Relaxed structures from a DFT study of cyclo[C(CHC)CHCHCHCHCH] adsorbed on Ru(10-15)

They can include metastable forms and reference structures, such as a clean host or a free molecule. Learned potentials proposed many of the starting structures, and made any amorphous part.

A slab (C8H6Ru80), relaxed in rev-vdW-DF2 with the first 40 atoms held:
94
Lattice="12.5651 0 0 -1.1695 10.7792 0 0 0 22.5" pbc="T T F"
Ru 6.883 0.747 6
Ru 6.591 3.442 6
Ru 6.299 6.136 6
Ru 6.006 8.831 6
Ru 0.308 0.034 6.134
Ru 0.016 2.728 6.134
Ru -0.276 5.423 6.134
Ru -0.569 8.118 6.134
Ru 4.544 1.856 6.804
Ru 4.252 4.551 6.804
Ru 3.96 7.246 6.804
Ru 3.667 9.941 6.804
Ru 10.535 1.143 6.937
Ru 10.242 3.838 6.937
Ru 9.95 6.533 6.937
Ru 9.657 9.227 6.937
Ru 2.498 0.271 7.607
Ru 2.205 2.966 7.607
Ru 1.913 5.661 7.607
Ru 1.621 8.355 7.607
Ru 8.196 2.252 7.741
Ru 7.903 4.947 7.741
Ru 7.611 7.642 7.741
Ru 7.318 10.337 7.741
Ru 0.159 1.381 8.411
Ru -0.134 4.075 8.411
Ru -0.426 6.77 8.411
Ru -0.718 9.465 8.411
Ru 6.149 0.667 8.544
Ru 5.857 3.362 8.544
Ru 5.564 6.057 8.544
Ru 5.272 8.752 8.544
Ru 10.385 2.49 9.214
Ru 10.092 5.185 9.214
Ru 9.8 7.88 9.214
Ru 9.508 10.574 9.214
Ru 3.81 1.777 9.348
Ru 3.518 4.471 9.348
Ru 3.225 7.166 9.348
Ru 2.933 9.861 9.348
Ru 8.342 0.899 10.003
Ru 8.054 3.599 10.009
Ru 7.766 6.295 9.991
Ru 7.458 8.988 10.012
Ru 1.769 0.195 10.119
Ru 1.483 2.894 10.127
Ru 1.182 5.59 10.122
Ru 0.883 8.279 10.113
Ru 6.005 2.005 10.795
Ru 5.721 4.713 10.793
Ru 5.425 7.389 10.797
Ru 5.106 10.102 10.82
Ru 11.954 1.307 10.928
Ru 11.674 3.997 10.93
Ru 11.389 6.684 10.922
Ru 11.091 9.391 10.908
Ru 3.915 0.43 11.639
Ru 3.646 3.123 11.644
Ru 3.335 5.797 11.634
Ru 3.049 8.505 11.64
Ru 9.623 2.396 11.742
Ru 9.026 7.805 11.736
Ru 8.73 10.485 11.731
Ru 9.336 5.106 11.755
Ru 1.566 1.586 12.313
Ru 1.27 4.231 12.327
Ru 0.66 9.675 12.348
Ru 1.011 6.947 12.372
Ru 7.577 0.824 12.475
Ru 7.255 3.501 12.477
Ru 7.069 6.157 12.457
Ru 6.669 8.902 12.485
Ru 11.886 2.697 13.076
Ru 11.581 5.311 13.078
Ru 11.199 8.021 13.112
Ru 10.981 10.759 13.12
Ru 5.328 1.901 13.226
Ru 5.041 4.657 13.219
Ru 4.761 7.281 13.247
Ru 4.361 9.985 13.287
C 3.125 8.273 13.713
C 1.929 7.735 14.339
C 0.775 8.573 14.642
C 0.849 10.005 14.556
H 1.841 10.458 14.657
H 2.03 6.819 14.939
C 0.858 0.035 14.95
C -0.47 7.952 15.079
H 1.05 1.055 15.289
C 10.927 8.75 15.284
C 11.014 10.191 15.278
H -0.423 6.928 15.463
H 10.032 8.285 15.701
H 10.222 10.765 15.765

A slab (C8H6Ru80), relaxed in rev-vdW-DF2 with the first 40 atoms held:
94
Lattice="12.5651 0 0 -1.1695 10.7792 0 0 0 22.5" pbc="T T F"
Ru 6.883 0.747 6
Ru 6.591 3.442 6
Ru 6.299 6.136 6
Ru 6.006 8.831 6
Ru 0.308 0.034 6.134
Ru 0.016 2.728 6.134
Ru -0.276 5.423 6.134
Ru -0.569 8.118 6.134
Ru 4.544 1.856 6.804
Ru 4.252 4.551 6.804
Ru 3.96 7.246 6.804
Ru 3.667 9.941 6.804
Ru 10.535 1.143 6.937
Ru 10.242 3.838 6.937
Ru 9.95 6.533 6.937
Ru 9.657 9.227 6.937
Ru 2.498 0.271 7.607
Ru 2.205 2.966 7.607
Ru 1.913 5.661 7.607
Ru 1.621 8.355 7.607
Ru 8.196 2.252 7.741
Ru 7.903 4.947 7.741
Ru 7.611 7.642 7.741
Ru 7.318 10.337 7.741
Ru 0.159 1.381 8.411
Ru -0.134 4.075 8.411
Ru -0.426 6.77 8.411
Ru -0.718 9.465 8.411
Ru 6.149 0.667 8.544
Ru 5.857 3.362 8.544
Ru 5.564 6.057 8.544
Ru 5.272 8.752 8.544
Ru 10.385 2.49 9.214
Ru 10.092 5.185 9.214
Ru 9.8 7.88 9.214
Ru 9.508 10.574 9.214
Ru 3.81 1.777 9.348
Ru 3.518 4.471 9.348
Ru 3.225 7.166 9.348
Ru 2.933 9.861 9.348
Ru 8.324 0.912 9.996
Ru 8.046 3.604 10.001
Ru 7.765 6.295 10.005
Ru 7.465 8.988 9.998
Ru 1.766 0.192 10.123
Ru 1.48 2.888 10.124
Ru 1.183 5.58 10.116
Ru 0.89 8.274 10.117
Ru 5.995 2.021 10.795
Ru 5.708 4.717 10.799
Ru 5.408 7.394 10.789
Ru 5.121 10.098 10.784
Ru 11.994 1.303 10.916
Ru 11.687 3.983 10.947
Ru 11.386 6.684 10.939
Ru 11.102 9.389 10.946
Ru 3.911 0.435 11.647
Ru 3.039 8.511 11.634
Ru 9.649 2.414 11.728
Ru 3.628 3.126 11.67
Ru 9.331 5.103 11.745
Ru 3.332 5.835 11.651
Ru 9.064 7.799 11.704
Ru 8.777 10.492 11.698
Ru 1.555 1.53 12.348
Ru 1.299 4.238 12.335
Ru 0.98 6.921 12.334
Ru 0.716 9.607 12.335
Ru 7.602 0.85 12.504
Ru 7.234 3.547 12.468
Ru 6.982 6.182 12.462
Ru 6.74 8.891 12.484
Ru 11.806 2.599 13.109
Ru 11.606 5.343 13.085
Ru 11.319 8.047 13.087
Ru 10.929 10.759 13.105
Ru 5.27 1.995 13.227
Ru 5.021 4.641 13.226
Ru 4.709 7.369 13.271
Ru 4.362 10.102 13.277
C 10.205 1.057 13.382
C 8.992 1.028 14.235
H 8.681 9.185 14.435
C 7.591 9.279 14.448
C 7.035 10.621 14.546
H 8.754 1.93 14.813
C 6.817 8.126 14.786
H 7.354 7.184 14.938
C 5.665 10.722 15.076
C 5.447 8.217 15.208
C 4.899 9.554 15.372
H 6.527 0.903 15.501
H 5.033 7.406 15.821
H 3.987 9.666 15.964

A slab (C8H6Ru80), relaxed in rev-vdW-DF2 with the first 40 atoms held:
94
Lattice="12.5651 0 0 -1.1695 10.7792 0 0 0 22.5" pbc="T T F"
Ru 6.883 0.747 6
Ru 6.591 3.442 6
Ru 6.299 6.136 6
Ru 6.006 8.831 6
Ru 0.308 0.034 6.134
Ru 0.016 2.728 6.134
Ru -0.276 5.423 6.134
Ru -0.569 8.118 6.134
Ru 4.544 1.856 6.804
Ru 4.252 4.551 6.804
Ru 3.96 7.246 6.804
Ru 3.667 9.941 6.804
Ru 10.535 1.143 6.937
Ru 10.242 3.838 6.937
Ru 9.95 6.533 6.937
Ru 9.657 9.227 6.937
Ru 2.498 0.271 7.607
Ru 2.205 2.966 7.607
Ru 1.913 5.661 7.607
Ru 1.621 8.355 7.607
Ru 8.196 2.252 7.741
Ru 7.903 4.947 7.741
Ru 7.611 7.642 7.741
Ru 7.318 10.337 7.741
Ru 0.159 1.381 8.411
Ru -0.134 4.075 8.411
Ru -0.426 6.77 8.411
Ru -0.718 9.465 8.411
Ru 6.149 0.667 8.544
Ru 5.857 3.362 8.544
Ru 5.564 6.057 8.544
Ru 5.272 8.752 8.544
Ru 10.385 2.49 9.214
Ru 10.092 5.185 9.214
Ru 9.8 7.88 9.214
Ru 9.508 10.574 9.214
Ru 3.81 1.777 9.348
Ru 3.518 4.471 9.348
Ru 3.225 7.166 9.348
Ru 2.933 9.861 9.348
Ru 8.345 0.912 10.003
Ru 8.051 3.603 10.016
Ru 7.743 6.293 9.997
Ru 7.464 8.987 10.009
Ru 1.765 0.192 10.123
Ru 1.476 2.881 10.125
Ru 1.187 5.582 10.119
Ru 0.89 8.276 10.118
Ru 5.999 2.009 10.798
Ru 5.718 4.72 10.801
Ru 5.427 7.397 10.801
Ru 5.113 10.11 10.794
Ru 11.67 4.003 10.949
Ru 11.408 6.683 10.939
Ru 11.116 9.384 10.939
Ru 11.965 1.286 10.963
Ru 3.929 0.438 11.64
Ru 3.643 3.118 11.643
Ru 3.349 5.812 11.638
Ru 3.054 8.507 11.646
Ru 9.626 2.414 11.736
Ru 9.052 7.84 11.72
Ru 8.739 10.501 11.704
Ru 9.353 5.072 11.759
Ru 1.558 1.544 12.336
Ru 1.288 4.227 12.329
Ru 1.021 6.905 12.322
Ru 0.763 9.623 12.322
Ru 7.557 0.824 12.47
Ru 7.237 3.483 12.482
Ru 6.633 8.939 12.468
Ru 6.966 6.218 12.609
Ru 11.899 2.689 13.089
Ru 11.631 5.317 13.123
Ru 11.368 8.038 13.13
Ru 5.312 1.94 13.236
Ru 5.024 4.637 13.235
C 8.897 6.459 13.232
Ru 4.728 7.331 13.233
Ru 4.43 10.03 13.231
Ru 10.986 10.731 13.175
C 9.853 6.623 14.314
H 8.388 9.027 14.444
C 9.437 9.132 14.732
H 10.111 5.737 14.936
C 10.217 7.94 14.89
C 9.914 10.424 15.095
H 10.366 0.45 15.261
C 11.597 8.108 15.332
C 11.305 10.582 15.412
C -0.445 9.422 15.461
H -0.377 7.252 15.659
H 0.618 9.534 15.691
H 0.299 0.749 15.787

A slab (C8H6Ru80), relaxed in rev-vdW-DF2 with the first 40 atoms held:
94
Lattice="12.5651 0 0 -1.1695 10.7792 0 0 0 22.5" pbc="T T F"
Ru 6.883 0.747 6
Ru 6.591 3.442 6
Ru 6.299 6.136 6
Ru 6.006 8.831 6
Ru 0.308 0.034 6.134
Ru 0.016 2.728 6.134
Ru -0.276 5.423 6.134
Ru -0.569 8.118 6.134
Ru 4.544 1.856 6.804
Ru 4.252 4.551 6.804
Ru 3.96 7.246 6.804
Ru 3.667 9.941 6.804
Ru 10.535 1.143 6.937
Ru 10.242 3.838 6.937
Ru 9.95 6.533 6.937
Ru 9.657 9.227 6.937
Ru 2.498 0.271 7.607
Ru 2.205 2.966 7.607
Ru 1.913 5.661 7.607
Ru 1.621 8.355 7.607
Ru 8.196 2.252 7.741
Ru 7.903 4.947 7.741
Ru 7.611 7.642 7.741
Ru 7.318 10.337 7.741
Ru 0.159 1.381 8.411
Ru -0.134 4.075 8.411
Ru -0.426 6.77 8.411
Ru -0.718 9.465 8.411
Ru 6.149 0.667 8.544
Ru 5.857 3.362 8.544
Ru 5.564 6.057 8.544
Ru 5.272 8.752 8.544
Ru 10.385 2.49 9.214
Ru 10.092 5.185 9.214
Ru 9.8 7.88 9.214
Ru 9.508 10.574 9.214
Ru 3.81 1.777 9.348
Ru 3.518 4.471 9.348
Ru 3.225 7.166 9.348
Ru 2.933 9.861 9.348
Ru 8.339 0.899 10.001
Ru 8.033 3.59 9.998
Ru 7.759 6.296 9.999
Ru 7.473 8.989 10.005
Ru 1.77 0.192 10.115
Ru 1.473 2.882 10.124
Ru 1.186 5.581 10.126
Ru 0.889 8.278 10.114
Ru 6 2.009 10.795
Ru 5.704 4.711 10.784
Ru 5.406 7.415 10.786
Ru 5.125 10.092 10.8
Ru 11.975 1.31 10.947
Ru 11.704 3.995 10.916
Ru 11.395 6.684 10.945
Ru 11.094 9.387 10.937
Ru 3.617 3.116 11.644
Ru 3.332 5.808 11.639
Ru 3.046 8.49 11.649
Ru 3.926 0.417 11.664
Ru 9.649 2.405 11.729
Ru 9.363 5.108 11.699
Ru 9.064 7.8 11.708
Ru 8.744 10.489 11.745
Ru 1.587 1.519 12.34
Ru 1.27 4.229 12.346
Ru 1.002 6.934 12.336
Ru 0.693 9.623 12.332
Ru 7.531 0.785 12.469
Ru 7.314 3.499 12.51
Ru 7.026 6.236 12.485
Ru 6.683 8.936 12.463
Ru 11.798 2.689 13.107
Ru 11.522 5.31 13.105
Ru 11.324 8.043 13.083
Ru 11.017 10.743 13.084
Ru 5.28 1.877 13.225
Ru 4.439 10.018 13.227
Ru 4.957 4.543 13.278
Ru 4.718 7.286 13.271
C 9.91 3.844 13.382
C 8.723 3.606 14.234
C 7.939 6.02 14.45
H 8.982 6.353 14.442
C 7.694 4.587 14.546
H 8.686 2.668 14.805
C 6.929 6.972 14.793
H 7.243 8.008 14.954
C 6.382 4.185 15.076
C 5.612 6.576 15.209
C 5.376 5.151 15.376
H 6.292 3.175 15.491
H 5.024 7.273 15.821
H 4.511 4.838 15.967

A slab (C8H6Ru80), relaxed in rev-vdW-DF2 with the first 40 atoms held:
94
Lattice="12.5651 0 0 -1.1695 10.7792 0 0 0 22.5" pbc="T T F"
Ru 6.883 0.747 6
Ru 6.591 3.442 6
Ru 6.299 6.136 6
Ru 6.006 8.831 6
Ru 0.308 0.034 6.134
Ru 0.016 2.728 6.134
Ru -0.276 5.423 6.134
Ru -0.569 8.118 6.134
Ru 4.544 1.856 6.804
Ru 4.252 4.551 6.804
Ru 3.96 7.246 6.804
Ru 3.667 9.941 6.804
Ru 10.535 1.143 6.937
Ru 10.242 3.838 6.937
Ru 9.95 6.533 6.937
Ru 9.657 9.227 6.937
Ru 2.498 0.271 7.607
Ru 2.205 2.966 7.607
Ru 1.913 5.661 7.607
Ru 1.621 8.355 7.607
Ru 8.196 2.252 7.741
Ru 7.903 4.947 7.741
Ru 7.611 7.642 7.741
Ru 7.318 10.337 7.741
Ru 0.159 1.381 8.411
Ru -0.134 4.075 8.411
Ru -0.426 6.77 8.411
Ru -0.718 9.465 8.411
Ru 6.149 0.667 8.544
Ru 5.857 3.362 8.544
Ru 5.564 6.057 8.544
Ru 5.272 8.752 8.544
Ru 10.385 2.49 9.214
Ru 10.092 5.185 9.214
Ru 9.8 7.88 9.214
Ru 9.508 10.574 9.214
Ru 3.81 1.777 9.348
Ru 3.518 4.471 9.348
Ru 3.225 7.166 9.348
Ru 2.933 9.861 9.348
Ru 8.346 0.909 10.02
Ru 8.059 3.603 10.011
Ru 7.756 6.294 9.998
Ru 7.477 8.989 10.023
Ru 1.765 0.194 10.118
Ru 1.475 2.881 10.119
Ru 1.183 5.577 10.12
Ru 0.893 8.274 10.123
Ru 6.006 2.01 10.787
Ru 5.713 4.709 10.788
Ru 5.409 7.409 10.788
Ru 5.121 10.096 10.776
Ru 11.959 1.3 10.939
Ru 11.668 3.991 10.928
Ru 11.371 6.692 10.946
Ru 11.086 9.39 10.932
Ru 3.917 0.432 11.618
Ru 3.347 5.82 11.622
Ru 3.07 8.498 11.594
Ru 9.626 2.412 11.745
Ru 3.619 3.115 11.651
Ru 8.746 10.493 11.743
Ru 9.327 5.105 11.752
Ru 9.027 7.796 11.756
Ru 1.558 1.532 12.332
Ru 1.304 4.19 12.313
Ru 1.042 6.904 12.346
Ru 0.733 9.647 12.329
Ru 7.511 0.798 12.487
Ru 7.251 3.511 12.47
Ru 6.937 6.212 12.484
Ru 6.69 8.917 12.462
Ru 11.884 2.672 13.084
Ru 11.006 10.727 13.088
Ru 5.31 1.967 13.215
Ru 5.028 4.614 13.216
Ru 11.533 5.305 13.151
Ru 11.251 8.095 13.153
Ru 4.75 7.294 13.328
Ru 4.35 10.037 13.306
C -0.085 6.854 14.112
C 1.25 6.714 14.6
H 1.099 9.508 14.733
C 2.12 9.105 14.836
H 1.529 5.704 14.932
C 2.291 7.692 14.867
C 3.588 7.17 15.235
C 3.165 9.989 15.225
C 4.697 8.049 15.441
H 4.074 0.234 15.501
C 4.485 9.488 15.451
H 3.634 6.136 15.586
H 5.599 7.659 15.919
H 5.225 10.123 15.941
